Relaxed structures from a DFT study of cyclo[C(CC)CCHCHCH] adsorbed on Al/Ni-terminated NiAl(110)

They can include metastable forms and reference structures, such as a clean host or a free molecule. Learned potentials proposed many of the starting structures, and made any amorphous part.

A slab (Al32C7H3Ni32), relaxed in rev-vdW-DF2 with the first 32 atoms held:
74
Lattice="9.9787 0 0 -3.3262 9.408 0 0 0 25" pbc="T T F"
Ni 0 0 6
Al 2.495 0 6
Ni 4.989 0 6
Al 7.484 0 6
Al -0.832 2.352 6
Ni 1.663 2.352 6
Al 4.158 2.352 6
Ni 6.652 2.352 6
Ni -1.663 4.704 6
Al 0.832 4.704 6
Ni 3.326 4.704 6
Al 5.821 4.704 6
Al -2.495 7.056 6
Ni 0 7.056 6
Al 2.495 7.056 6
Ni 4.989 7.056 6
Al 0.832 1.176 8.037
Ni 3.326 1.176 8.037
Al 5.821 1.176 8.037
Ni 8.316 1.176 8.037
Ni 0 3.528 8.037
Al 2.495 3.528 8.037
Ni 4.989 3.528 8.037
Al 7.484 3.528 8.037
Al -0.832 5.88 8.037
Ni 1.663 5.88 8.037
Al 4.158 5.88 8.037
Ni 6.653 5.88 8.037
Ni -1.663 8.232 8.037
Al 0.832 8.232 8.037
Ni 3.326 8.232 8.037
Al 5.821 8.232 8.037
Al 2.481 0 10.033
Ni 1.642 2.352 10.007
Al 0.837 4.713 10.019
Ni 8.307 4.721 10.05
Al 2.471 7.042 10.017
Ni 4.961 7.048 10.047
Al -2.502 7.08 10.037
Ni -0.003 7.062 10.025
Al 7.476 0.036 10.081
Ni 9.951 0.036 10.057
Al 4.143 2.341 10.052
Al 9.135 2.347 10.072
Ni 6.63 2.373 10.082
Ni 3.354 4.714 10.089
Al 5.821 4.723 10.063
Ni 1.674 9.402 10.069
Ni 0.052 3.596 11.943
Ni 3.266 8.167 11.906
Ni 3.267 1.135 11.965
Ni 4.905 3.504 11.984
Ni 1.632 5.878 11.964
Ni 6.727 5.971 12.025
Ni -1.664 8.262 11.971
Ni 8.356 1.16 12.109
Al 2.459 3.506 12.131
Al 7.604 3.517 12.086
Al 5.817 8.237 12.082
Al 5.733 1.127 12.244
Al 0.832 1.203 12.168
Al -0.814 5.913 12.175
Al 0.803 8.22 12.184
Al 4.058 5.952 12.257
C 5.456 5.04 13.289
C 6.013 3.887 13.616
C 7.019 1.596 13.709
C 6.928 2.999 14.203
C 7.97 0.98 14.563
H 4.839 9.318 14.617
C 7.83 3.151 15.31
C 8.459 1.937 15.51
H 7.973 4.067 15.879
H 9.2 1.729 16.282

A slab (Al32C7H3Ni32), relaxed in rev-vdW-DF2 with the first 32 atoms held:
74
Lattice="9.9787 0 0 -3.3262 9.408 0 0 0 25" pbc="T T F"
Ni 0 0 6
Al 2.495 0 6
Ni 4.989 0 6
Al 7.484 0 6
Al -0.832 2.352 6
Ni 1.663 2.352 6
Al 4.158 2.352 6
Ni 6.652 2.352 6
Ni -1.663 4.704 6
Al 0.832 4.704 6
Ni 3.326 4.704 6
Al 5.821 4.704 6
Al -2.495 7.056 6
Ni 0 7.056 6
Al 2.495 7.056 6
Ni 4.989 7.056 6
Al 0.832 1.176 8.037
Ni 3.326 1.176 8.037
Al 5.821 1.176 8.037
Ni 8.316 1.176 8.037
Ni 0 3.528 8.037
Al 2.495 3.528 8.037
Ni 4.989 3.528 8.037
Al 7.484 3.528 8.037
Al -0.832 5.88 8.037
Ni 1.663 5.88 8.037
Al 4.158 5.88 8.037
Ni 6.653 5.88 8.037
Ni -1.663 8.232 8.037
Al 0.832 8.232 8.037
Ni 3.326 8.232 8.037
Al 5.821 8.232 8.037
Al 7.509 0.001 10.038
Al -0.827 2.338 10.033
Ni 1.67 2.331 10.007
Ni 6.66 2.35 10.025
Al 4.164 2.36 10.02
Al 5.815 4.677 10.017
Ni 4.991 7.027 10.047
Al 0.827 4.685 10.053
Ni 3.327 4.733 10.088
Ni 8.306 4.711 10.068
Ni 0.028 7.042 10.082
Al -2.458 7.06 10.08
Al 2.513 7.063 10.062
Ni -3.283 9.393 10.058
Al -0.833 9.394 10.072
Ni 1.681 9.405 10.05
Ni 3.373 1.247 11.944
Ni 6.612 5.801 11.906
Ni 8.345 1.184 11.971
Ni -0.019 3.455 11.965
Ni 4.998 3.497 11.964
Ni 1.671 5.796 11.982
Ni 3.383 8.329 12.025
Al 2.486 3.487 12.13
Al 5.826 8.23 12.082
Ni -1.692 8.262 12.109
Al 0.779 8.34 12.09
Al 0.857 1.183 12.168
Al 5.846 1.202 12.175
Al 7.482 3.495 12.183
Al -0.846 5.779 12.24
Al 4.26 5.809 12.258
C 2.934 6.82 13.293
C 1.662 6.963 13.619
C -0.835 7.143 13.708
C 0.517 7.522 14.208
H 7.169 7.645 14.618
C -1.736 7.819 14.571
C 0.356 8.407 15.327
C -1 8.589 15.53
H 1.17 8.84 15.904
H -1.445 9.203 16.311

A slab (Al32C7H3Ni32), relaxed in rev-vdW-DF2 with the first 32 atoms held:
74
Lattice="9.9787 0 0 -3.3262 9.408 0 0 0 25" pbc="T T F"
Ni 0 0 6
Al 2.495 0 6
Ni 4.989 0 6
Al 7.484 0 6
Al -0.832 2.352 6
Ni 1.663 2.352 6
Al 4.158 2.352 6
Ni 6.652 2.352 6
Ni -1.663 4.704 6
Al 0.832 4.704 6
Ni 3.326 4.704 6
Al 5.821 4.704 6
Al -2.495 7.056 6
Ni 0 7.056 6
Al 2.495 7.056 6
Ni 4.989 7.056 6
Al 0.832 1.176 8.037
Ni 3.326 1.176 8.037
Al 5.821 1.176 8.037
Ni 8.316 1.176 8.037
Ni 0 3.528 8.037
Al 2.495 3.528 8.037
Ni 4.989 3.528 8.037
Al 7.484 3.528 8.037
Al -0.832 5.88 8.037
Ni 1.663 5.88 8.037
Al 4.158 5.88 8.037
Ni 6.653 5.88 8.037
Ni -1.663 8.232 8.037
Al 0.832 8.232 8.037
Ni 3.326 8.232 8.037
Al 5.821 8.232 8.037
Ni 1.664 2.323 10.047
Al 0.856 4.705 10.038
Al 2.499 7.042 10.033
Ni 4.996 7.035 10.007
Al -2.488 7.064 10.019
Ni 0.007 7.054 10.025
Al -0.838 9.381 10.017
Ni 0 0.03 10.088
Ni 4.98 0.007 10.068
Ni 6.68 2.338 10.082
Al -0.814 2.359 10.062
Al 4.194 2.356 10.08
Ni -1.645 4.701 10.051
Ni 3.369 4.689 10.058
Al 5.82 4.69 10.072
Al 4.153 9.39 10.053
Ni 3.285 1.097 11.906
Ni 6.699 5.952 11.944
Ni 8.324 1.093 11.982
Ni 0.056 3.625 12.024
Ni 1.692 5.888 11.972
Ni -1.655 8.201 11.964
Ni 3.307 8.159 11.965
Al 2.499 3.526 12.083
Ni 4.96 3.558 12.108
Al 7.431 3.637 12.09
Al 5.812 8.192 12.13
Al 5.806 1.074 12.24
Al -0.806 5.906 12.175
Al 4.183 5.887 12.168
Al 0.829 8.199 12.183
Al 0.933 1.105 12.258
C -0.393 2.116 13.293
C 8.314 2.26 13.619
C 5.817 2.439 13.709
C 7.168 2.821 14.206
H 3.842 2.944 14.615
C 4.915 3.119 14.567
C 7.006 3.712 15.32
C 5.65 3.893 15.521
H 7.82 4.149 15.895
H 5.205 4.514 16.298

A slab (Al32C7H3Ni32), relaxed in rev-vdW-DF2 with the first 32 atoms held:
74
Lattice="9.9787 0 0 -3.3262 9.408 0 0 0 25" pbc="T T F"
Ni 0 0 6
Al 2.495 0 6
Ni 4.989 0 6
Al 7.484 0 6
Al -0.832 2.352 6
Ni 1.663 2.352 6
Al 4.158 2.352 6
Ni 6.652 2.352 6
Ni -1.663 4.704 6
Al 0.832 4.704 6
Ni 3.326 4.704 6
Al 5.821 4.704 6
Al -2.495 7.056 6
Ni 0 7.056 6
Al 2.495 7.056 6
Ni 4.989 7.056 6
Al 0.832 1.176 8.037
Ni 3.326 1.176 8.037
Al 5.821 1.176 8.037
Ni 8.316 1.176 8.037
Ni 0 3.528 8.037
Al 2.495 3.528 8.037
Ni 4.989 3.528 8.037
Al 7.484 3.528 8.037
Al -0.832 5.88 8.037
Ni 1.663 5.88 8.037
Al 4.158 5.88 8.037
Ni 6.653 5.88 8.037
Ni -1.663 8.232 8.037
Al 0.832 8.232 8.037
Ni 3.326 8.232 8.037
Al 5.821 8.232 8.037
Al 2.485 0.013 10.036
Al 7.477 0.015 10.025
Ni 9.958 0.017 10.001
Al 4.114 2.295 9.98
Al -0.84 2.376 10.026
Al 0.829 4.72 10.044
Ni -0.005 7.043 10.016
Al 2.488 7.043 10.019
Al -2.497 7.075 10.014
Ni 4.989 -0.001 10.097
Ni 1.66 2.402 10.084
Ni 6.644 2.387 10.123
Ni 3.33 4.668 10.136
Ni 8.29 4.701 10.104
Ni 4.97 7.049 10.053
Al 5.82 4.721 10.153
Ni 8.323 1.21 11.93
Ni 4.819 3.274 11.899
Ni 3.313 8.223 11.926
Ni -1.687 8.264 11.941
Ni 3.258 1.113 12.039
Ni 0.015 3.566 11.971
Ni 1.642 5.911 11.974
Al 0.772 1.204 12.083
Ni 6.794 6.149 12.085
Al 0.814 8.209 12.126
Al 5.899 1.073 12.236
Al -0.788 5.925 12.197
Al 4.08 5.98 12.202
Al 5.791 8.344 12.155
Al 7.596 3.54 12.324
Al 2.39 3.639 12.46
C 5.587 4.923 12.915
C 5.984 3.757 13.534
C 3.619 2.636 13.723
C 5.088 2.72 13.981
C 3.254 1.326 14.226
H 2.239 1.019 14.477
C 5.533 1.461 14.551
C 4.399 0.661 14.757
H 6.527 1.291 14.964
H 1.059 9.107 15.271

A slab (Al32C7H3Ni32), relaxed in rev-vdW-DF2 with the first 32 atoms held:
74
Lattice="9.9787 0 0 -3.3262 9.408 0 0 0 25" pbc="T T F"
Ni 0 0 6
Al 2.495 0 6
Ni 4.989 0 6
Al 7.484 0 6
Al -0.832 2.352 6
Ni 1.663 2.352 6
Al 4.158 2.352 6
Ni 6.652 2.352 6
Ni -1.663 4.704 6
Al 0.832 4.704 6
Ni 3.326 4.704 6
Al 5.821 4.704 6
Al -2.495 7.056 6
Ni 0 7.056 6
Al 2.495 7.056 6
Ni 4.989 7.056 6
Al 0.832 1.176 8.037
Ni 3.326 1.176 8.037
Al 5.821 1.176 8.037
Ni 8.316 1.176 8.037
Ni 0 3.528 8.037
Al 2.495 3.528 8.037
Ni 4.989 3.528 8.037
Al 7.484 3.528 8.037
Al -0.832 5.88 8.037
Ni 1.663 5.88 8.037
Al 4.158 5.88 8.037
Ni 6.653 5.88 8.037
Ni -1.663 8.232 8.037
Al 0.832 8.232 8.037
Ni 3.326 8.232 8.037
Al 5.821 8.232 8.037
Ni -0.004 0.02 10.029
Al 4.132 2.301 10.033
Al 9.139 2.357 10.034
Al 0.824 4.706 10.049
Ni 3.333 4.698 10.034
Al 5.838 4.734 10.049
Al 2.498 7.046 10.023
Ni 0 7.056 10.009
Ni 5.001 7.058 10.044
Al 2.505 0.013 10.097
Al 7.49 0.007 10.052
Ni 1.659 2.333 10.066
Ni 6.62 2.366 10.11
Ni 8.304 4.7 10.055
Al -2.495 7.063 10.071
Ni 1.693 9.399 10.054
Ni 4.768 3.575 11.868
Ni 3.319 8.196 11.942
Ni 8.3 1.218 11.973
Ni -0.044 3.532 11.97
Ni 1.674 5.904 11.971
Ni -1.671 8.232 11.99
Ni 3.304 1.267 12.131
Ni 6.692 5.989 12.124
Al 0.813 8.214 12.092
Al 5.832 1.094 12.235
Al 0.809 1.177 12.181
Al 7.499 3.547 12.172
Al 2.382 3.567 12.158
Al -0.797 5.905 12.151
Al 4.159 5.923 12.165
Al 5.808 8.294 12.163
C 5.966 4.662 13.254
C 4.447 1.273 13.799
C 5.471 3.559 13.754
C 5.07 2.442 14.481
H 0.446 8.763 14.751
C 4.24 0.335 14.857
C 5.207 2.152 15.858
C 4.685 0.871 16.079
H 5.652 2.814 16.599
H 4.647 0.361 17.04
